Relaxed structures: In0.8125Ga0.1875P/GaAs0.3125Sb0.6875 on InP(110)

Each layer is strained to the substrate's lattice, and an alloy is one quasirandom cell.

A superlattice of the two layers (As10Ga38In26P32Sb22), relaxed in r2SCAN:
128
Lattice="8.3226 0 0 0 11.77 0 0 0 33.2794" pbc="T T T"
P 2.091 4.308 1.005
P 6.244 4.3 0.977
P 2.092 10.164 1.006
P 6.243 10.182 1.029
In 0.005 11.65 1.048
In 0.002 5.765 1.122
In 4.172 5.772 1.086
In 4.169 11.639 1.114
P 0.01 1.405 3.086
In 2.131 2.82 3.078
In 6.209 2.817 3.086
In 2.131 8.707 3.122
In 6.209 8.693 3.103
P 4.167 1.285 3.222
P 4.175 7.147 3.237
P 0.005 7.279 3.161
P 2.187 4.392 5.096
P 2.192 10.332 5.121
P 6.144 10.295 5.098
In 8.309 11.693 5.145
P 6.143 4.302 5.203
Ga 4.18 5.734 5.169
In 8.308 5.727 5.167
Ga 4.191 11.696 5.169
P 4.261 1.379 7.078
In 2.114 2.825 7.104
Ga 6.203 2.832 7.114
P 4.164 7.162 7.079
In 2.121 8.713 7.098
In 6.209 8.705 7.092
P 8.219 1.493 7.153
P 0.004 7.281 7.159
P 6.228 4.198 9.093
P 2.087 4.282 9.187
In 4.178 5.731 9.202
In 8.302 5.737 9.185
P 2.089 10.207 9.158
P 6.235 10.174 9.164
In 4.181 11.668 9.175
In 8.303 11.686 9.187
P 8.317 7.269 11.235
In 2.12 8.723 11.24
In 6.21 8.715 11.238
P 4.166 1.275 11.323
P 0.002 1.384 11.277
In 2.121 2.806 11.254
In 6.208 2.809 11.253
P 4.176 7.153 11.348
P 2.183 4.4 13.234
P 6.141 10.286 13.246
P 6.14 4.321 13.331
Ga 4.172 5.734 13.293
In 8.308 5.724 13.251
P 2.185 10.315 13.258
Ga 4.183 11.688 13.284
In 8.306 11.689 13.358
P 4.252 1.438 15.17
In 6.204 8.646 15.198
In 2.114 8.671 15.21
In 2.115 2.897 15.281
Ga 6.194 2.893 15.262
P 4.154 7.109 15.252
P 0.002 7.228 15.278
P 8.217 1.555 15.352
Ga 4.186 0.184 17.155
Ga 8.293 5.84 17.185
Ga 8.276 0.255 17.339
As 6.233 4.423 17.278
Ga 4.174 5.868 17.295
Sb 6.232 10.396 17.349
As 2.07 4.511 17.367
Sb 2.073 10.448 17.353
Sb 4.166 1.648 19.324
As 4.181 7.355 19.324
Sb 8.295 7.37 19.327
As 8.288 1.66 19.376
Ga 1.976 3.069 19.356
Ga 6.313 3.149 19.418
Ga 2.178 8.814 19.41
Ga 6.135 8.84 19.423
Ga 0 0.215 21.387
Ga 4.246 5.978 21.387
Ga 4.151 0.164 21.477
Sb 2.075 4.514 21.534
As 6.234 4.52 21.504
Ga 8.221 5.933 21.493
Sb 2.074 10.38 21.513
Sb 6.239 10.397 21.526
Sb 4.172 1.639 23.642
Sb 8.311 1.631 23.646
Sb 4.179 7.387 23.641
Ga 6.235 3.224 23.656
Sb 8.304 7.383 23.655
Ga 2.069 8.926 23.686
Ga 6.252 8.956 23.707
Ga 2.087 3.164 23.782
Ga 4.174 0.143 25.77
As 2.081 4.524 25.831
As 6.245 4.51 25.805
Ga 8.316 5.852 25.776
Ga 8.311 0.202 25.875
Ga 4.174 5.904 25.853
Sb 2.08 10.388 25.857
Sb 6.245 10.393 25.864
As 8.306 1.673 27.846
Ga 1.99 3.083 27.834
Sb 4.169 1.652 27.884
Ga 6.319 3.146 27.903
As 4.187 7.349 27.876
Sb 8.312 7.37 27.897
Ga 6.144 8.823 27.946
Ga 2.191 8.794 27.955
Ga 0.005 0.21 29.828
Ga 4.26 5.97 29.917
Ga 4.161 0.162 30.018
Sb 2.082 4.506 30.047
As 6.243 4.501 30.024
Sb 2.079 10.392 30.041
Sb 6.249 10.4 30.047
Ga 8.225 5.927 30.051
Sb 8.312 1.572 32.08
Sb 4.188 7.439 32.113
Sb 4.181 1.588 32.196
Ga 6.246 3.167 32.159
Sb 8.305 7.428 32.181
Ga 2.083 3.097 32.27
Ga 2.077 8.963 32.259
Ga 6.254 9.005 32.287
